Relaxed structures: amorphous Ge41Si27Te32

A learned potential made each cell by melting and quenching, and DFT then relaxed it at 0 K.

A cell of the glass, with its volume free (Ge41Si27Te32), relaxed in r2SCAN+rVV10:
100
Lattice="13.8791 0 0 0 13.8791 0 0 0 13.8791" pbc="T T T"
Si 1.285 6.662 0.025
Te 11.117 7.484 0.267
Ge 12.399 3.323 0.496
Si 3.903 4.139 0.522
Si 2.919 0.591 0.649
Ge 13.498 8.338 0.609
Ge 10.948 1.227 0.786
Si 6.938 1.612 1.036
Ge 6.613 13.036 1.184
Si 4.646 2.083 1.42
Te 5.556 5.825 1.404
Si 2.019 5.021 1.573
Si 11.364 5.285 1.578
Te 8.949 11.879 1.844
Si 0.48 3.22 1.922
Ge 8.966 5.175 1.853
Te 12.874 13.547 2.018
Si 7.712 9.67 2.131
Si 1.204 0.981 2.238
Si 8.115 3.037 2.496
Te 13.666 9.587 2.91
Ge 3.914 12.845 2.999
Te 3.321 10.173 3.189
Te 10.222 2.065 3.393
Ge 2.541 6.192 3.628
Ge 5.796 9.361 3.627
Ge 12.54 5.815 3.684
Te 9.477 8.686 3.66
Si 5.015 2.091 3.767
Si 8.695 6.321 3.998
Si 13.705 3.77 4.068
Si 0.448 7.421 4.079
Si 2.109 0.091 4.273
Ge 4.851 7.067 4.346
Te 6.143 13.741 4.28
Ge 6.899 3.374 4.501
Ge 12.333 0.004 4.749
Ge 3.057 2.136 5.103
Ge 1.918 4.31 5.088
Si 6.689 5.657 5.121
Ge 10.656 5.768 5.301
Te 10.235 12.368 5.302
Te 6.712 10.766 5.63
Ge 12.681 2.343 5.662
Te 0.545 12.571 5.69
Ge 2.628 10.066 5.908
Si 8.605 2.578 6.133
Ge 0.678 8.423 6.214
Si 10.729 3.598 6.368
Ge 12.506 9.807 6.614
Ge 9.142 0.318 6.844
Te 4.178 7.949 6.817
Ge 6.863 8.559 7.073
Te 10.708 7.679 7.207
Te 4.526 1.859 7.301
Si 1.696 4.566 7.408
Ge 6.311 5.493 7.587
Ge 0.075 2.777 7.854
Si 0.807 6.688 7.851
Te 3.549 11.932 8.129
Ge 4.039 4.339 8.161
Te 7.235 13.062 8.208
Te 11.25 0.167 8.395
Te 7.796 3.437 8.434
Si 11.905 3.977 8.394
Ge 12.466 6.292 8.623
Ge 2.96 0.489 9.039
Ge 0.449 0.595 8.986
Te 13.733 10.402 9.03
Ge 7.579 6.87 9.439
Te 6.671 9.579 9.578
Te 2.21 6.906 9.984
Ge 4.136 10.409 10.189
Ge 7.836 0.436 10.425
Ge 4.617 4.081 10.548
Te 9.932 9.93 10.465
Ge 10.31 1.187 10.62
Ge 11.159 3.548 10.61
Si 12.333 9.285 10.815
Ge 6.033 2.082 10.96
Ge 12.456 6.836 11.02
Si 4.091 0.657 11.167
Te 9.936 5.777 11.235
Te 5.687 6.333 11.25
Ge 1.959 9.352 11.176
Ge 0.232 1.456 11.34
Ge 4.689 12.304 11.727
Ge 0.823 5.345 11.922
Si 13.086 3.514 12.065
Te 12.066 13.743 12.183
Si 2.924 3.907 12.255
Te 7.308 12.485 12.321
Si 2.379 1.588 12.479
Te 7.707 2.91 12.874
Te 13.357 10.407 12.923
Ge 9.789 10.015 13.184
Te 3.179 8.251 13.422
Ge 7.638 5.842 13.551
Te 7.323 8.835 13.618
Te 3.087 12.029 13.763

A cell of the glass, with its volume free (Ge41Si27Te32), relaxed in r2SCAN+rVV10:
100
Lattice="13.9209 0 0 0 13.9209 0 0 0 13.9209" pbc="T T T"
Si 9.946 3.116 0.095
Ge 12.275 3.917 0.17
Te 2.769 10.133 0.332
Te 8.363 10.681 0.303
Si 4.399 12.055 0.371
Si 4.347 4.257 0.499
Si 10.21 0.795 0.747
Si 6.17 2.736 0.675
Si 12.51 0.125 0.793
Te 1.958 3.476 0.923
Te 12.557 11.504 0.95
Te 0.981 6.749 1.209
Ge 3.344 13.902 1.44
Ge 8.156 3.817 1.613
Si 7.426 6.152 1.65
Te 4.876 6.381 1.727
Si 6.332 11.496 1.651
Ge 11.688 8.459 1.87
Si 0.936 10.999 1.988
Si 5.342 1.113 2.18
Ge 9.614 9.658 2.563
Si 6.974 13.449 2.791
Si 9.141 0.485 2.857
Te 13.537 0.988 2.908
Te 11.036 6.078 2.938
Ge 0.165 8.824 2.916
Ge 1.591 13.175 3.032
Ge 7.856 8.013 3.184
Te 5.719 9.636 3.282
Te 8.945 2.797 3.906
Te 4.966 2.703 4.091
Te 2.306 8.199 4.722
Te 10.503 13.254 4.672
Ge 9.453 10.82 4.757
Te 1.058 4.043 4.866
Te 13.218 11.043 5.03
Ge 12.087 6.947 5.137
Te 6.406 13.146 5.21
Ge 2.045 13.423 5.478
Ge 0.544 6.448 5.606
Te 8.503 7.279 5.693
Ge 11.308 9.325 5.731
Ge 3.587 1.379 5.826
Te 4.907 5.712 5.866
Ge 7.244 10.703 5.968
Ge 1.338 10.085 6.355
Ge 3.378 11.517 6.364
Te 11.196 4.921 6.646
Te 13.763 0.311 6.895
Ge 2.3 3.073 6.951
Ge 6.508 7.052 7.438
Ge 8.517 0.952 7.647
Te 5.124 9.282 7.566
Si 3.831 4.624 7.814
Te 5.015 0.748 7.971
Te 7.891 3.573 8.017
Ge 0.424 6.648 8.023
Ge 11.712 9.499 8.187
Ge 0.202 9.035 8.265
Ge 8.31 11.418 8.314
Te 11.037 1.853 8.369
Te 11.017 12.032 8.477
Si 1.036 1.85 8.578
Ge 3.405 12.627 8.62
Ge 12.578 5.18 8.857
Si 5.566 3.777 9.115
Ge 2.46 6.048 9.124
Ge 3.648 8.102 9.496
Ge 7.889 13.482 9.737
Ge 6.607 5.884 9.767
Te 8.169 9.122 9.751
Si 2.095 0.244 9.948
Si 10.546 8.359 9.932
Ge 13.912 3.445 10.145
Te 1.741 9.88 10.215
Te 5.024 11.403 10.322
Ge 8.835 4.886 10.354
Si 10.962 6.069 10.396
Ge 10.054 13.159 10.891
Ge 10.776 1.601 10.952
Si 4.986 2.835 11.129
Ge 1.639 5.095 11.218
Te 0.241 12.895 11.177
Si 3.539 1.002 11.646
Te 5.089 7.194 11.608
Si 8.977 3.011 11.874
Te 11.378 9.679 11.942
Si 12.717 2.568 12.04
Si 7.085 13.846 12.035
Ge 3.905 4.753 12.131
Si 4.9 13.037 12.219
Si 6.854 2.211 12.391
Ge 0.344 6.82 12.532
Ge 0.279 9.346 12.506
Ge 11.993 5.865 12.595
Si 0.007 0.775 12.936
Ge 9.09 13.093 13.227
Te 8.191 6.986 13.262
Si 2.231 1.261 13.627
Ge 10.778 7.687 13.651

A cell of the glass, with its volume free (Ge41Si27Te32), relaxed in r2SCAN+rVV10:
100
Lattice="14.0411 0 0 0 14.0411 0 0 0 14.0411" pbc="T T T"
Te 4.027 3.491 0.158
Te 0.136 5.521 0.31
Si 0.362 8.067 0.55
Te 2.564 11.49 0.611
Ge 10.92 4.773 0.721
Ge 6.749 0.109 0.795
Si 3.239 1.215 0.864
Te 4.252 7.646 0.904
Te 6.471 11.487 1.031
Ge 9.038 10.08 1.31
Te 10.825 7.376 1.591
Ge 8.973 0.709 1.663
Te 1.017 1.061 1.908
Te 8.441 4.51 1.93
Ge 9.604 12.454 2.171
Si 4.981 0.655 2.293
Ge 4.909 4.912 2.499
Ge 3.316 9.652 2.528
Te 12.196 12.728 2.604
Te 0.687 8.988 2.839
Si 9.036 2.561 3.378
Te 12.906 3.625 3.352
Te 2.422 5.108 3.53
Ge 5.29 2.608 3.67
Te 4.326 12.895 3.94
Ge 13.107 6.228 4.239
Ge 1.287 2.485 4.42
Ge 8.553 12.212 4.407
Si 11.851 0.199 4.562
Si 11.085 2.443 4.637
Ge 3.683 7.4 4.637
Te 6.308 6.651 4.682
Te 8.593 9.603 4.746
Si 7.285 2.646 4.98
Te 10.561 6.115 5.251
Ge 6.477 13.026 5.489
Te 3.78 1.77 5.703
Te 0.077 13.9 5.698
Si 10.254 13.13 5.803
Te 13.113 10.012 5.892
Ge 6.619 4.618 6.26
Ge 0.412 5.747 6.424
Te 3.695 10.345 6.571
Si 7.281 0.969 6.651
Ge 2.834 6.25 6.677
Ge 4.234 4.157 6.766
Ge 11.182 11.371 7.022
Ge 10.793 2.543 7.106
Si 9.331 9.879 7.125
Te 0.861 3.321 7.29
Si 5.811 11.614 7.33
Si 9.461 0.545 7.448
Si 11.161 6.241 7.68
Si 13.979 9.207 8.129
Si 13.548 0.004 8.219
Ge 13.429 6.836 8.341
Si 12.875 2.272 8.374
Si 10.013 4.338 8.53
Ge 7.667 4.917 8.504
Ge 9.94 8.064 8.472
Si 7.64 10.691 8.486
Si 2.272 9.504 8.591
Ge 6.306 1.267 8.83
Si 11.958 12.483 8.981
Te 1.805 13.63 9.106
Te 3.075 7.157 9.189
Te 4.257 2.99 9.251
Te 6.083 8.881 9.358
Te 5.005 13.005 9.355
Ge 7.973 7.134 9.485
Ge 9.97 13.727 9.678
Ge 12.788 10.411 9.864
Si 8.557 11.907 10.307
Si 6.353 4.041 10.37
Si 11.044 8.872 10.394
Ge 2.362 11.175 10.43
Ge 12.902 3.543 10.49
Ge 13.611 5.967 10.636
Si 10.544 3.732 10.758
Ge 7.185 1.905 11.115
Ge 9.625 1.584 11.335
Ge 6.562 12.377 11.477
Ge 9.489 10.116 11.641
Si 11.786 7.122 11.775
Ge 2.528 3.5 11.873
Ge 8.114 6.745 11.89
Te 0.223 10.878 11.908
Te 5.699 5.755 12.073
Ge 1.584 5.891 12.116
Te 0.174 2.255 12.338
Ge 10.134 5.448 12.423
Te 3.467 0.245 12.5
Si 5.992 0.402 12.574
Ge 3.48 10.229 12.563
Ge 5.969 10.303 12.683
Ge 7.968 8.87 13.136
Ge 2.348 8.059 13.19
Te 11.194 10.802 13.616
Te 10.664 1.303 13.746
Si 12.215 8.345 13.771

A cell of the glass, with its volume free (Ge41Si27Te32), relaxed in r2SCAN+rVV10:
100
Lattice="13.8163 0 0 0 13.8163 0 0 0 13.8163" pbc="T T T"
Si 3.026 3.979 0.283
Ge 12.419 5.708 0.432
Ge 4.715 0.27 0.62
Te 10.651 0.632 0.636
Te 11.622 10.429 0.577
Ge 2.525 11.177 0.591
Si 1.96 7.545 0.791
Si 7.084 0.698 1.022
Ge 0.666 1.239 0.964
Si 3.004 1.843 1.172
Te 7.892 12.089 1.208
Ge 8.436 4.683 1.341
Te 10.274 6.671 1.634
Te 0.358 12.537 1.603
Si 2.143 5.45 1.838
Si 13.744 4.704 2.168
Te 5.691 6.775 2.153
Si 4.054 12.356 2.211
Ge 12.885 8.646 2.46
Te 1.828 9.355 2.573
Si 6.084 11.398 2.845
Ge 13.739 2.437 2.983
Si 9.575 3.16 2.977
Ge 7.649 1.71 3.175
Ge 6.208 9.014 3.368
Si 3.528 1.863 3.473
Ge 11.481 1.89 3.85
Te 10.937 13.059 3.854
Te 8.767 9.056 3.993
Si 5.643 2.804 4.064
Si 2.695 5.304 4.094
Ge 5.118 5.227 4.24
Si 3.21 13.43 4.156
Te 12.997 6.014 4.273
Si 1.805 3.14 4.444
Ge 11.797 10.047 4.438
Ge 0.656 13.371 4.357
Si 8.621 13.807 4.69
Te 9.2 5.004 4.832
Ge 1.504 7.246 5.004
Ge 6.863 12.168 5.061
Te 0.396 10.859 5.512
Te 5.066 8.949 5.824
Ge 4.865 13.405 5.976
Ge 7.675 10.033 6.198
Ge 5.612 1.914 6.281
Ge 11.65 2.18 6.286
Si 5.498 6.432 6.313
Ge 11.938 4.705 6.669
Te 11.431 8.137 6.655
Ge 9.592 0.785 6.797
Ge 1.646 2.635 6.796
Te 13.732 0.702 7.068
Si 8.54 4.355 7.193
Ge 1.776 6.321 7.299
Te 10.457 11.913 7.346
Ge 7.674 2.154 7.61
Ge 3.958 2.969 7.705
Ge 7.409 6.391 7.724
Ge 8.967 8.352 7.664
Si 3.956 5.416 7.783
Ge 13.08 11.32 7.946
Te 3.464 12.503 8.036
Te 0.307 4.354 8.311
Te 1.708 8.687 8.569
Ge 12.766 8.986 9.032
Te 10.23 4.628 9.079
Te 5.229 9.574 9.7
Ge 4.767 2.138 9.893
Si 7.149 2.32 9.926
Si 9.269 9.056 9.948
Si 4.541 5.817 10.006
Ge 10.064 11.364 9.972
Te 10.784 1.088 10.111
Si 6.828 6.285 10.09
Ge 13.721 12.477 10.102
Si 3.674 0.057 10.209
Te 7.633 12.257 10.386
Te 1.283 0.869 10.597
Ge 3.22 7.689 10.682
Ge 8.128 4.374 10.792
Si 7.172 8.492 10.834
Si 8.448 0.72 11.01
Ge 3.9 3.904 11.278
Te 0.917 6.185 11.302
Te 10.511 7.267 11.3
Te 1.294 10.737 11.47
Ge 11.639 12.729 11.482
Ge 12.753 9.484 11.97
Ge 1.565 3.718 12.171
Te 4.562 12.584 12.247
Te 11.698 3.92 12.422
Ge 12.75 1.306 12.87
Si 9.148 3.79 12.968
Te 3.882 8.303 13.15
Si 8.645 1.48 13.212
Ge 13.75 7.594 13.321
Te 5.493 4.215 13.39
Te 7.321 8.904 13.351
Ge 9.898 8.512 13.549

A cell of the glass, with its volume free (Ge41Si27Te32), relaxed in r2SCAN+rVV10:
100
Lattice="14.0504 0 0 0 14.0504 0 0 0 14.0504" pbc="T T T"
Te 3.425 4.93 0.048
Si 10.303 12.838 0.316
Ge 6.301 11.23 0.521
Te 10.96 8.796 0.609
Ge 7.108 3.555 0.781
Si 2.346 12.153 1.009
Si 1.246 5.33 1.197
Te 9.918 4.753 1.286
Ge 9.985 0.894 1.367
Si 0.54 13.574 1.656
Ge 13.955 3.436 1.892
Te 1.107 10.085 1.879
Ge 11.077 11.223 1.922
Ge 8.597 8.07 2.04
Te 7.527 1.215 2.139
Te 4.595 12.377 2.181
Ge 7.474 10.213 2.406
Si 13.421 11.774 2.662
Te 3.224 2.182 2.869
Ge 11.785 3.928 3.041
Te 2.151 6.831 2.963
Ge 0.702 1.432 3.152
Te 11.645 1.21 3.3
Te 6 4.667 3.274
Te 5.402 8.898 3.392
Si 7.035 6.966 3.631
Ge 9.391 10.972 3.772
Te 10.25 8.391 4.352
Ge 3.722 0.137 4.571
Ge 7.893 2.988 4.591
Ge 2.951 4.754 4.561
Ge 9.683 13.105 4.992
Ge 13.636 12.209 5.068
Te 10.595 4.717 5.295
Si 0.171 0.548 5.452
Te 0.311 4.511 5.46
Te 5.95 1.08 5.786
Ge 8.085 7.666 5.766
Ge 10.375 1.971 5.909
Ge 0.843 7.453 6.003
Si 11.493 11.992 6.176
Te 4.078 10.965 6.3
Ge 2.308 1.115 6.401
Ge 0.642 10.257 6.407
Ge 7.667 13.222 6.44
Te 3.518 6.952 6.523
Si 12.559 1.356 6.992
Ge 7.135 3.907 6.972
Te 11.99 9.565 7.01
Ge 1.535 3.276 7.375
Ge 6.445 11.347 7.409
Te 8.743 5.967 7.635
Si 7.741 9.321 7.564
Si 11.968 13.361 7.965
Ge 3.216 4.921 8.118
Te 9.042 2.599 8.34
Si 2.771 0.137 8.501
Si 8.18 0.218 8.525
Te 13.992 7.115 8.613
Si 3.306 11.904 8.565
Ge 5.274 3.664 8.664
Si 1.143 10.961 8.696
Si 13.847 2.346 8.767
Ge 9.965 9.483 8.796
Te 6.394 8.101 9.302
Si 13.592 12.512 9.41
Si 10.145 13.496 9.435
Ge 4.458 1.487 9.581
Si 5.459 11.816 9.597
Ge 0.815 0.424 9.879
Si 0.86 8.989 9.983
Te 12.608 4.12 10.134
Ge 6.337 14.038 10.052
Si 10.196 11.346 10.226
Ge 3.225 5.667 10.449
Te 10.318 7.539 10.6
Te 5.731 4.903 10.949
Ge 11.107 1.076 10.966
Ge 6.211 10.08 11.053
Si 12.337 11.563 11.153
Te 2.879 8.137 11.274
Ge 8.457 10.838 11.725
Si 3.477 1.869 11.785
Te 8.945 2.495 12.015
Ge 2.324 3.967 11.956
Si 1.711 0.335 12.1
Te 13.541 9.593 12.085
Ge 7.16 0.446 12.339
Si 13.981 4.086 12.262
Te 2.811 12.112 12.505
Si 9.317 8.782 12.572
Ge 11.854 13.367 12.613
Ge 5.273 9.265 13.293
Te 13.652 6.271 13.509
Ge 8.105 12.504 13.466
Ge 13.852 0.344 13.598
Te 7.378 7.433 13.56
Te 5.135 1.436 13.696
Si 13.125 2.599 13.829
Ge 10.697 2.708 13.953

A cell of the glass, with its volume free (Ge41Si27Te32), relaxed in r2SCAN+rVV10:
100
Lattice="14.0069 0 0 0 14.0069 0 0 0 14.0069" pbc="T T T"
Si 6.888 2.09 0.01
Ge 12.14 3.091 0.045
Ge 1.865 5.398 0.092
Si 13.897 13.819 0.127
Ge 3.781 13.971 0.102
Si 13.695 6.387 0.163
Te 4.785 8.328 0.24
Si 1.775 1.197 0.409
Te 10.688 8.495 0.576
Ge 13.629 8.803 0.594
Ge 1.992 10.244 0.751
Te 9.784 11.848 1.063
Si 10.042 6.093 1.241
Si 10.079 0.304 1.338
Si 12.315 1.105 1.303
Si 12.182 5.08 1.38
Te 0.356 12.115 1.946
Si 6.45 5.306 2.192
Si 4.823 13.791 2.229
Ge 6.515 1.464 2.3
Si 2.702 5.563 2.281
Si 4.662 6.81 2.257
Te 5.612 11.428 2.588
Ge 1.856 1.606 2.746
Te 7.947 8.809 2.921
Ge 3.17 10.312 3.001
Si 8.737 1.017 3.182
Ge 13.498 1.995 3.236
Si 5.505 3.431 3.256
Si 3.113 3.532 3.341
Ge 8.561 6.169 3.253
Te 13.811 8.585 3.329
Si 13.259 4.444 3.381
Ge 9.072 11.231 3.596
Ge 0.938 6.278 3.704
Si 3.339 0.157 3.953
Te 9.27 3.408 3.974
Ge 4.313 8.355 4.058
Ge 2.441 12.058 4.733
Te 11.359 10.739 4.885
Ge 11.598 4.352 5.062
Ge 6.453 9.063 5.107
Ge 12.756 0.837 5.308
Te 8.514 13.714 5.413
Ge 5.752 3.372 5.605
Ge 6.147 11.581 5.632
Te 1.998 3.5 5.68
Te 2.609 7.226 5.737
Te 10.884 6.714 5.79
Ge 11.057 13.102 5.906
Te 4.739 0.924 5.965
Ge 8.063 3.354 6.518
Ge 4.018 4.977 6.482
Te 0.882 13.756 6.469
Te 6.607 6.905 6.652
Te 3.756 11.177 6.846
Te 12.134 2.759 7.002
Ge 8.923 5.642 7.204
Te 0.244 10.25 7.503
Ge 8.009 1.16 7.749
Te 13.738 6.296 8.181
Te 7.295 11.313 8.379
Ge 11.271 13.018 8.359
Te 10.238 8.82 8.559
Ge 5.932 13.714 8.633
Ge 13.777 12.578 8.74
Ge 3.674 5.15 8.888
Ge 12.877 8.658 8.921
Si 9.765 11.276 9.069
Ge 9.775 0.725 9.434
Te 3.588 2.538 9.351
Ge 9.697 4.968 9.526
Te 7.421 3.555 9.758
Ge 5.796 5.618 10.111
Ge 1.536 5.834 10.154
Te 13.337 1.866 10.421
Ge 10.773 2.771 10.395
Te 7.136 7.823 10.576
Te 2.596 8.173 10.926
Te 1.924 12.585 11.06
Ge 6.239 13.639 11.137
Si 9.212 6.565 11.32
Te 13.094 9.298 11.487
Si 8.641 13.832 11.463
Te 9.853 11.549 11.628
Ge 13.385 13.092 11.746
Si 3.866 2.939 11.832
Te 12.972 5.832 11.774
Ge 10.575 8.553 11.919
Te 5.636 11.241 12.061
Si 13.772 3.415 12.332
Ge 5.005 4.988 12.281
Si 5.201 1.185 12.656
Si 10.18 3.109 12.708
Si 3.441 6.724 12.837
Si 1.921 3.178 13.144
Ge 9.023 5.168 13.246
Ge 3.289 11.805 13.162
Si 8.986 1.208 13.39
Ge 6.753 4.506 13.941
